Relaxed structures: SrNiAs2

In SrNiAs2, one As atom in 16 (4-fold site) was replaced by P or Ge. All runs used one cell of 32 atoms, in which the atoms and the lattice relaxed.

SrNiAs2 (C2/c), relaxed in r2SCAN:
{"group": "C2/c", "cell": {"a": 4.408, "b": 16.336, "c": 4.439, "beta": 90.02}, "sites": [["As", "4e", 0, 0.2513, 0.75], ["As", "4e", 0, 0.4571, 0.25], ["Ni", "4e", 0, 0.3121, 0.25], ["Sr", "4e", 0, 0.1054, 0.25]]}

SrNiAs2 (started in C2/c), relaxed in PBEsol:
{"group": "Cmcm", "cell": {"a": 4.345, "b": 16.259, "c": 4.393}, "sites": [["As", "4c", 0, 0.2511, 0.25], ["As", "4c", 0, 0.4574, 0.75], ["Ni", "4c", 0, 0.3136, 0.75], ["Sr", "4c", 0, 0.1059, 0.75]]}

SrNiAs2 (C2/c), relaxed in HSE06:
{"group": "C2/c", "cell": {"a": 4.389, "b": 16.392, "c": 4.396, "beta": 90.02}, "sites": [["As", "4e", 0, 0.2515, 0.75], ["As", "4e", 0, 0.4587, 0.25], ["Ni", "4e", 0, 0.3119, 0.25], ["Sr", "4e", 0, 0.106, 0.25]]}

P substituting for As (4-fold site) in SrNiAs2 (C2/c), 1 in 16, relaxed in r2SCAN:
32
Lattice="8.7955 0 -0.0011 -2.1983 8.1545 -4.4245 2.1983 8.1545 4.4245" pbc="T T T"
Sr 2.198 6.431 -3.307
Sr 6.598 6.431 -3.313
As 4.396 8.848 -3.316
As 0.002 8.869 -3.346
P 2.199 4.055 -1.106
As 6.597 4.069 -1.107
Ni 0.105 5.06 -1.105
Ni 4.293 5.06 -1.108
As 0.005 7.45 -1.106
As 4.393 7.45 -1.107
Sr 2.199 9.876 -1.106
Sr 6.597 9.871 -1.107
As -0.001 12.203 -1.142
As 4.399 12.203 -1.071
Ni 2.199 13.24 -1.106
Ni 6.597 13.247 -1.107
Ni 2.198 3.099 1.003
Ni 6.597 3.061 1.112
As 4.405 4.098 1.105
As 8.788 4.099 1.107
Sr 2.2 6.431 1.094
Sr 6.596 6.431 1.1
As 8.797 8.848 1.103
As 4.396 8.869 1.133
Ni 8.795 11.215 1.098
As 2.191 12.253 1.107
As 6.604 12.253 1.104
Ni 4.398 11.253 1.209
As 4.397 7.447 3.318
As 8.795 7.455 3.318
Sr 2.204 9.885 3.319
Sr 6.591 9.885 3.318

P substituting for As (4-fold site) in SrNiAs2 (C2/c), 1 in 16, relaxed in PBEsol:
32
Lattice="8.668 0 -0.0001 -2.167 8.1106 -4.3812 2.167 8.1106 4.3812" pbc="T T T"
Sr 2.166 6.387 -3.273
Sr 6.502 6.39 -3.282
As 0.002 8.814 -3.305
As 4.332 8.796 -3.286
P 2.167 4.037 -1.095
As 6.501 4.053 -1.095
Ni 0.096 5.057 -1.096
Ni 4.238 5.057 -1.095
As 0.003 7.414 -1.098
As 4.331 7.414 -1.092
Sr 2.167 9.829 -1.095
Sr 6.501 9.824 -1.095
As -0.002 12.139 -1.127
As 4.336 12.139 -1.064
Ni 2.167 13.192 -1.095
Ni 6.501 13.198 -1.095
Ni 2.166 3.057 0.998
Ni 6.502 3.022 1.101
As 4.34 4.073 1.095
As 8.663 4.074 1.095
Sr 2.168 6.387 1.082
Sr 6.5 6.39 1.091
As 4.332 8.814 1.115
As 8.67 8.796 1.095
Ni 8.667 11.133 1.089
As 2.161 12.183 1.096
As 6.506 12.185 1.095
Ni 4.335 11.167 1.193
As 4.334 7.414 3.286
As 8.668 7.422 3.286
Sr 2.175 9.841 3.286
Sr 6.493 9.841 3.285

P substituting for As (4-fold site) in SrNiAs2 (C2/c), 1 in 16, relaxed in HSE06:
32
Lattice="8.7672 0 -0.0017 -2.1909 8.1866 -4.3817 2.1909 8.1866 4.3817" pbc="T T T"
Sr 2.193 6.449 -3.272
Sr 6.576 6.446 -3.282
As 0.002 8.871 -3.309
As 4.383 8.857 -3.286
P 2.192 4.064 -1.096
As 6.576 4.088 -1.097
Ni 0.117 5.06 -1.096
Ni 4.267 5.06 -1.096
As -0.002 7.511 -1.1
As 4.386 7.511 -1.092
Sr 2.192 9.923 -1.096
Sr 6.576 9.919 -1.097
As -0.002 12.251 -1.135
As 4.386 12.251 -1.057
Ni 2.192 13.289 -1.096
Ni 6.576 13.298 -1.097
Ni 2.192 3.127 0.995
Ni 6.575 3.08 1.102
As 4.389 4.114 1.098
As 8.762 4.115 1.099
Sr 2.191 6.449 1.08
Sr 6.576 6.446 1.089
As 4.382 8.871 1.117
As 8.769 8.857 1.092
Ni 8.767 11.266 1.086
As 2.186 12.301 1.092
As 6.58 12.302 1.089
Ni 4.383 11.314 1.195
As 4.383 7.5 3.286
As 8.767 7.513 3.285
Sr 2.198 9.934 3.288
Sr 6.568 9.934 3.284

Ge substituting for As (4-fold site) in SrNiAs2 (C2/c), 1 in 16, relaxed in r2SCAN:
32
Lattice="8.7756 0 -0.0008 -2.1935 8.2014 -4.4339 2.1935 8.2014 4.4339" pbc="T T T"
As 0 8.912 -3.352
Sr 2.195 6.482 -3.34
Sr 6.581 6.465 -3.326
As 4.39 8.905 -3.321
Ge 2.194 4.068 -1.109
As 6.582 4.089 -1.109
Ni 0.012 5.152 -1.106
Ni 4.376 5.152 -1.112
As 0.001 7.504 -1.101
As 4.387 7.504 -1.116
Sr 2.194 9.937 -1.109
Sr 6.582 9.935 -1.109
As -0.001 12.269 -1.11
As 4.389 12.269 -1.107
Ni 2.194 13.316 -1.109
Ni 6.582 13.317 -1.109
Ni 2.193 3.054 1.107
Ni 6.58 3.085 1.096
As 4.367 4.128 1.079
As 8.794 4.123 1.083
Sr 2.193 6.482 1.122
Sr 6.582 6.465 1.108
As 4.388 8.912 1.134
As 8.774 8.905 1.103
Ni 4.388 11.255 1.109
Ni 8.778 11.286 1.12
As 2.215 12.329 1.138
As 6.563 12.325 1.132
As 4.387 7.487 3.325
As 8.775 7.491 3.325
Sr 2.178 9.92 3.324
Sr 6.597 9.92 3.326

Ge substituting for As (4-fold site) in SrNiAs2 (C2/c), 1 in 16, relaxed in PBEsol:
32
Lattice="8.656 0 -0.0002 -2.1639 8.1547 -4.3912 2.1639 8.1547 4.3912" pbc="T T T"
Sr 2.165 6.436 -3.306
Sr 6.491 6.422 -3.295
As 4.331 8.85 -3.29
As -0.001 8.852 -3.313
Ge 2.164 4.049 -1.098
As 6.492 4.065 -1.098
Ni 0.004 5.141 -1.096
Ni 4.324 5.141 -1.099
As 0.002 7.467 -1.093
As 4.326 7.467 -1.102
Sr 2.164 9.888 -1.098
Sr 6.492 9.886 -1.098
As -0.001 12.204 -1.097
As 4.329 12.204 -1.098
Ni 2.164 13.266 -1.098
Ni 6.492 13.267 -1.098
Ni 2.164 3.017 1.102
Ni 6.49 3.042 1.087
As 4.31 4.101 1.074
As 8.672 4.097 1.077
Sr 2.163 6.436 1.11
Sr 6.493 6.422 1.099
As 8.653 8.85 1.094
As 4.33 8.852 1.117
Ni 4.328 11.172 1.093
Ni 8.658 11.197 1.108
As 2.182 12.255 1.121
As 6.476 12.252 1.118
As 4.328 7.452 3.293
As 8.656 7.457 3.293
Sr 2.151 9.871 3.292
Sr 6.505 9.871 3.295

Ge substituting for As (4-fold site) in SrNiAs2 (C2/c), 1 in 16, relaxed in HSE06:
32
Lattice="8.7586 0 0.0011 -2.1902 8.2202 -4.3872 2.1902 8.2202 4.3872" pbc="T T T"
Sr 2.191 6.491 -3.317
Sr 6.566 6.474 -3.287
As -0.001 8.91 -3.314
As 4.379 8.896 -3.277
Ge 2.19 4.065 -1.096
As 6.569 4.106 -1.096
Ni 0.022 5.158 -1.097
Ni 4.357 5.158 -1.096
As 0.013 7.544 -1.096
As 4.366 7.544 -1.097
Sr 2.19 9.971 -1.096
Sr 6.569 9.968 -1.096
As -0.001 12.297 -1.108
As 4.38 12.297 -1.085
Ni 2.19 13.33 -1.096
Ni 6.569 13.332 -1.096
Ni 2.189 3.067 1.098
Ni 6.567 3.111 1.089
As 4.362 4.136 1.072
As 8.774 4.132 1.075
Sr 2.188 6.491 1.124
Sr 6.572 6.474 1.095
As 4.38 8.91 1.121
As 8.758 8.896 1.085
Ni 4.38 11.288 1.097
Ni 8.761 11.332 1.107
As 2.207 12.356 1.123
As 6.553 12.352 1.121
As 4.38 7.531 3.291
As 8.759 7.539 3.291
Sr 2.169 9.945 3.288
Sr 6.591 9.945 3.294
